Relaxed structures: P-3m1 BaMg2P2(10-11) on P-3m1 MgAl2C2(10-11)

3 cells of BaMg2P2(10-11) on 5 of MgAl2C2(10-11), with [01-1-1] along [4-51-3]; the film is strained by −0.6% and −1.1% in the plane and +0.5% along its normal. The learned potential PET-MAD placed the film on the substrate, for up to three pairs of terminations. DFT then relaxed up to 6 Å on each side of the interface, with the rest of the substrate held and the rest of the film rigid, and the same atoms of each slab alone.

The interface (70 Al, 21 Ba, 70 C, 77 Mg and 42 P atoms), relaxed in r2SCAN+rVV10:
280
Lattice="-8.4155 -6.4559 0 8.4155 -6.4559 0 0 0 53.76" pbc="T T F"
Al -0.003 -10.642 6.624
Al -5.052 -4.186 6.624
Al -1.686 -4.186 6.624
Al 1.68 -4.186 6.624
Al 5.046 -4.186 6.624
C -1.684 -9.737 7.065
C 1.682 -9.737 7.065
C -3.368 -3.281 7.065
C -0.001 -3.281 7.065
C 3.365 -3.281 7.065
Mg -3.364 -7.785 7.2
Mg 0.002 -7.785 7.2
Mg 3.369 -7.785 7.2
Mg -1.681 -1.329 7.2
Mg 1.685 -1.329 7.2
C -0.001 -12.511 7.438
C -5.051 -6.055 7.438
C -1.685 -6.055 7.438
C 1.682 -6.055 7.438
C 5.048 -6.055 7.438
Al -6.735 -5.281 8.148
Al -3.369 -5.281 8.148
Al -0.002 -5.281 8.148
Al 3.364 -5.281 8.148
Al 6.73 -5.281 8.148
Al -1.683 -9.259 9.025
Al 1.683 -9.259 9.025
Al -3.366 -2.803 9.025
Al 0 -2.803 9.025
Al 3.366 -2.803 9.025
C -3.366 -8.408 9.704
C 0 -8.408 9.704
C 3.367 -8.408 9.704
C -1.683 -1.952 9.704
C 1.683 -1.952 9.704
Mg -5.051 -6.582 9.91
Mg -1.684 -6.582 9.91
Mg 1.682 -6.582 9.91
Mg 5.048 -6.582 9.91
Mg -0.001 -0.126 9.91
C -1.683 -11.222 10.081
C 1.683 -11.222 10.081
C -3.366 -4.766 10.081
C 0 -4.766 10.081
C 3.366 -4.766 10.081
Al 0 -10.354 10.704
Al -5.05 -3.898 10.704
Al -1.684 -3.898 10.704
Al 1.683 -3.898 10.704
Al 5.049 -3.898 10.704
Al -3.366 -7.944 11.661
Al 0 -7.944 11.661
Al 3.366 -7.944 11.661
Al -1.683 -1.488 11.661
Al 1.683 -1.488 11.661
C -5.049 -7.09 12.319
C -1.683 -7.09 12.319
C 1.683 -7.09 12.319
C 5.049 -7.091 12.319
C 0 -0.635 12.319
Mg -6.732 -5.266 12.484
Mg -3.366 -5.266 12.484
Mg 0 -5.266 12.484
Mg 3.366 -5.266 12.484
Mg 6.732 -5.266 12.484
C -3.366 -9.896 12.65
C 0 -9.896 12.65
C 3.366 -9.896 12.65
C -1.683 -3.441 12.65
C 1.683 -3.441 12.65
Al -1.683 -9.043 13.307
Al 1.683 -9.043 13.307
Al -3.366 -2.587 13.307
Al 0 -2.587 13.307
Al 3.366 -2.587 13.307
Al -5.049 -6.627 14.262
Al -1.683 -6.627 14.262
Al 1.683 -6.627 14.262
Al 5.049 -6.627 14.262
Al 0 -0.171 14.262
C -6.732 -5.774 14.92
C -3.366 -5.774 14.92
C 0 -5.774 14.92
C 3.366 -5.774 14.92
C 6.732 -5.774 14.92
Mg 0 -10.405 15.085
Mg -5.049 -3.949 15.085
Mg -1.683 -3.949 15.085
Mg 1.683 -3.949 15.085
Mg 5.049 -3.949 15.085
C -5.049 -8.58 15.251
C -1.683 -8.58 15.251
C 1.683 -8.58 15.251
C 5.049 -8.58 15.251
C 0 -2.124 15.251
Al -6.732 -7.727 15.908
Al -3.366 -7.727 15.908
Al 0 -7.727 15.908
Al 3.366 -7.727 15.908
Al 6.732 -7.727 15.908
Al -6.732 -5.311 16.863
Al -3.366 -5.311 16.863
Al 0 -5.311 16.863
Al 3.366 -5.311 16.863
Al 6.732 -5.311 16.863
C 0 -10.914 17.521
C -5.049 -4.458 17.521
C -1.683 -4.458 17.521
C 1.683 -4.458 17.521
C 5.049 -4.458 17.521
Mg -1.683 -9.089 17.686
Mg 1.683 -9.089 17.686
Mg -3.366 -2.633 17.686
Mg 0 -2.633 17.686
Mg 3.366 -2.633 17.686
C -6.732 -7.264 17.852
C -3.366 -7.264 17.852
C 0 -7.264 17.852
C 3.366 -7.264 17.852
C 6.732 -7.264 17.852
Al -0.003 -12.862 18.495
Al -5.034 -6.411 18.523
Al -1.689 -6.41 18.517
Al 1.685 -6.405 18.508
Al 5.042 -6.408 18.496
Al 5.024 -3.943 19.444
Al 0.046 -10.439 19.454
Al -5.026 -4.018 19.494
Al -1.685 -4.041 19.508
Al 1.633 -4.002 19.477
C -1.656 -9.567 20.105
C 1.689 -9.594 20.136
C -3.359 -3.177 20.14
C 3.326 -3.101 20.134
Mg 0.015 -7.757 20.233
C 0 -3.15 20.174
Mg 1.684 -1.319 20.207
Mg 3.318 -7.821 20.299
Mg -3.322 -7.743 20.346
Mg -1.686 -1.424 20.261
C 0.025 -12.4 20.424
C 5.017 -5.903 20.382
C -5.023 -5.963 20.497
C -1.684 -5.956 20.501
C 1.65 -5.947 20.467
Al -1.703 -11.515 20.949
Al 3.34 -5.05 21.044
Al 1.714 -11.566 21.162
Al -0.019 -5.133 21.246
Al -3.351 -5.123 21.272
Al 1.63 -9.166 22.123
Al -1.579 -9.123 22.111
Al -5.062 -9.027 22.111
Al -3.408 -2.691 22.082
Al 0.057 -2.694 22.136
Mg 5.043 -6.575 22.546
Mg 8.132 -6.553 22.572
C -1.697 -1.803 22.626
C 3.355 -8.241 22.657
C -1.696 -11.236 22.876
C -3.311 -8.4 22.857
Mg 1.879 -6.58 22.877
C 0.028 -8.374 22.994
C 3.391 -4.707 22.976
C 1.688 -1.849 22.974
C 1.719 -11.077 23.101
Mg -5.142 -6.405 23.195
C 0.029 -4.559 23.231
C -3.401 -4.477 23.307
Mg -1.582 -6.654 23.351
Al 5.085 -3.904 23.353
Al -0.082 -10.576 23.757
Al 1.866 -3.82 23.796
Al -1.675 -3.489 23.766
Al 3.261 -9.933 23.852
Mg 0.964 -1.099 24.935
Mg 0.348 -8.5 25.237
Mg 0.077 -4.744 25.529
Ba 5.217 -6.721 25.809
P -0.843 -10.847 26.05
P -0.982 -2.518 26.092
Ba -3.392 -8.808 26.236
P 2.724 -8.972 26.274
P -1.03 -6.757 26.276
P 2.497 -4.514 26.318
Ba -3.407 -4.721 26.4
P -5.759 -6.812 26.588
Mg 1.398 -11.095 27.162
Mg 1.444 -6.731 27.275
Mg 1.369 -2.487 27.416
Mg -1.32 -11.002 28.615
Mg -1.427 -2.439 28.688
Mg -1.399 -6.754 28.782
P 5.808 -6.71 29.378
P -2.625 -8.903 29.484
P -2.621 -4.59 29.522
Ba 3.393 -8.893 29.593
Ba 3.42 -4.593 29.601
Ba -5.065 -6.74 29.702
P 0.971 -11.035 29.848
P 0.992 -6.746 29.838
P 0.925 -2.45 29.907
Mg -0.285 -8.894 30.642
Mg -0.285 -4.59 30.642
Mg -0.285 -0.286 30.642
Mg -3.052 -8.886 32.063
Mg 5.363 -6.734 32.063
Mg -3.052 -4.582 32.063
P 4.13 -8.89 32.859
P -4.286 -6.738 32.859
P 4.13 -4.586 32.859
Ba 1.706 -11.045 33.044
Ba 1.706 -6.741 33.044
Ba 1.706 -2.437 33.044
P -0.717 -8.892 33.233
P 7.698 -6.74 33.233
P -0.717 -4.588 33.233
Mg -1.953 -11.046 34.031
Mg -1.953 -6.742 34.031
Mg -1.953 -2.438 34.031
Mg 3.696 -8.886 35.452
Mg -4.72 -6.734 35.452
Mg 3.696 -4.582 35.452
P 2.462 -6.738 36.248
P -5.953 -4.586 36.248
P 2.462 -2.434 36.248
Ba 0.039 -8.893 36.434
Ba 0.039 -4.589 36.434
Ba 0.039 -0.285 36.434
P -2.385 -11.044 36.622
P -2.385 -6.74 36.622
P -2.385 -2.436 36.622
Mg -3.62 -8.894 37.42
Mg 4.795 -6.742 37.42
Mg -3.62 -4.59 37.42
Mg 2.028 -11.037 38.842
Mg 2.028 -6.734 38.842
Mg 2.028 -2.429 38.842
P 0.795 -8.89 39.638
P -7.621 -6.738 39.638
P 0.795 -4.586 39.638
Ba -1.629 -11.045 39.823
Ba -1.629 -6.741 39.823
Ba -1.629 -2.437 39.823
P -4.052 -8.892 40.012
P 4.363 -6.74 40.012
P -4.052 -4.588 40.012
Mg 3.128 -8.894 40.81
Mg -5.288 -6.742 40.81
Mg 3.128 -4.59 40.81
Mg 0.361 -8.886 42.231
Mg 0.361 -4.582 42.231
Mg 0.361 -0.278 42.231
P -0.874 -11.039 42.979
P -0.874 -6.735 42.979
P -0.874 -2.431 42.979
Ba -3.312 -8.891 43.189
Ba 5.103 -6.739 43.189
Ba -3.312 -4.587 43.189
P 2.686 -8.888 43.446
P -5.73 -6.736 43.446
P 2.686 -4.584 43.446
Mg 1.438 -11.041 44.21
Mg 1.438 -6.737 44.21
Mg 1.438 -2.433 44.21
Mg -1.407 -11.038 45.51
Mg -1.406 -6.734 45.51
Mg -1.406 -2.43 45.51
P -2.584 -8.887 46.342
P 5.832 -6.735 46.342
P -2.584 -4.583 46.342
Ba 3.465 -8.888 46.691
Ba -4.95 -6.736 46.691
Ba 3.465 -4.584 46.691
P 0.99 -11.04 46.799
P 0.99 -6.736 46.799
P 0.99 -2.432 46.799
Mg -0.24 -8.887 47.214
Mg -0.24 -4.583 47.214
Mg -0.24 -0.279 47.214

The strained slab of P-3m1 BaMg2P2(10-11) alone (21 Ba, 42 Mg and 42 P atoms), relaxed in r2SCAN+rVV10:
105
Lattice="-8.4155 -6.4559 0 8.4155 -6.4559 0 0 0 34.56" pbc="T T F"
Mg 0.334 -8.865 6.507
Mg 0.336 -4.562 6.502
Mg 0.332 -0.255 6.508
P -0.892 -11.018 6.925
P -0.892 -6.715 6.922
P -0.893 -2.41 6.923
Ba -3.365 -8.869 7.016
Ba 5.051 -6.716 7.019
Ba -3.362 -4.564 7.026
P 2.685 -8.867 7.374
P -5.73 -6.714 7.375
P 2.687 -4.565 7.374
Mg 1.509 -11.018 8.207
Mg 1.507 -6.714 8.206
Mg 1.508 -2.411 8.203
Mg -1.339 -11.02 9.509
Mg -1.338 -6.718 9.509
Mg -1.338 -2.413 9.509
P -2.586 -8.869 10.274
P 5.83 -6.717 10.273
P -2.585 -4.565 10.272
Ba 3.415 -8.869 10.527
Ba -5.002 -6.718 10.527
Ba 3.415 -4.565 10.527
P 0.976 -11.022 10.738
P 0.976 -6.716 10.739
P 0.976 -2.414 10.738
Mg -0.259 -8.871 11.486
Mg -0.259 -4.567 11.486
Mg -0.259 -0.263 11.486
Mg -3.026 -8.863 12.906
Mg 5.39 -6.711 12.906
Mg -3.026 -4.559 12.906
P 4.156 -8.868 13.703
P -4.26 -6.716 13.703
P 4.156 -4.564 13.703
Ba 1.732 -11.022 13.888
Ba 1.732 -6.719 13.888
Ba 1.732 -2.415 13.888
P -0.691 -8.87 14.077
P 7.725 -6.718 14.077
P -0.691 -4.566 14.077
Mg -1.926 -11.023 14.875
Mg -1.927 -6.719 14.875
Mg -1.927 -2.415 14.875
Mg 3.722 -8.863 16.296
Mg -4.693 -6.711 16.296
Mg 3.722 -4.559 16.296
P 2.488 -6.716 17.092
P -5.927 -4.564 17.092
P 2.488 -2.412 17.092
Ba 0.065 -8.87 17.278
Ba 0.065 -4.566 17.278
Ba 0.065 -0.263 17.278
P -2.359 -11.021 17.466
P -2.359 -6.718 17.466
P -2.359 -2.414 17.466
Mg -3.594 -8.871 18.264
Mg 4.822 -6.719 18.264
Mg -3.594 -4.567 18.264
Mg 2.055 -11.015 19.685
Mg 2.055 -6.711 19.685
Mg 2.055 -2.407 19.685
P 0.821 -8.868 20.482
P -7.595 -6.716 20.482
P 0.821 -4.564 20.482
Ba -1.603 -11.022 20.667
Ba -1.603 -6.718 20.667
Ba -1.603 -2.414 20.667
P -4.026 -8.87 20.856
P 4.389 -6.718 20.856
P -4.026 -4.566 20.856
Mg 3.154 -8.871 21.654
Mg -5.261 -6.719 21.654
Mg 3.154 -4.567 21.654
Mg 0.387 -8.863 23.075
Mg -8.028 -6.711 23.075
Mg 0.387 -4.559 23.075
P -0.848 -11.016 23.823
P -0.848 -6.712 23.823
P -0.848 -2.408 23.823
Ba -3.286 -8.868 24.033
Ba 5.13 -6.716 24.033
Ba -3.286 -4.564 24.033
P 2.712 -8.866 24.29
P -5.704 -6.714 24.29
P 2.712 -4.562 24.29
Mg 1.464 -11.018 25.054
Mg 1.465 -6.714 25.054
Mg 1.465 -2.41 25.054
Mg -1.38 -11.015 26.354
Mg -1.38 -6.712 26.354
Mg -1.38 -2.408 26.354
P -2.558 -8.864 27.186
P 5.858 -6.713 27.186
P -2.558 -4.561 27.186
Ba 3.491 -8.866 27.534
Ba -4.924 -6.714 27.534
Ba 3.491 -4.562 27.534
P 1.016 -11.017 27.643
P 1.016 -6.713 27.643
P 1.016 -2.409 27.643
Mg -0.214 -8.865 28.058
Mg -0.214 -4.561 28.058
Mg -0.214 -0.257 28.058
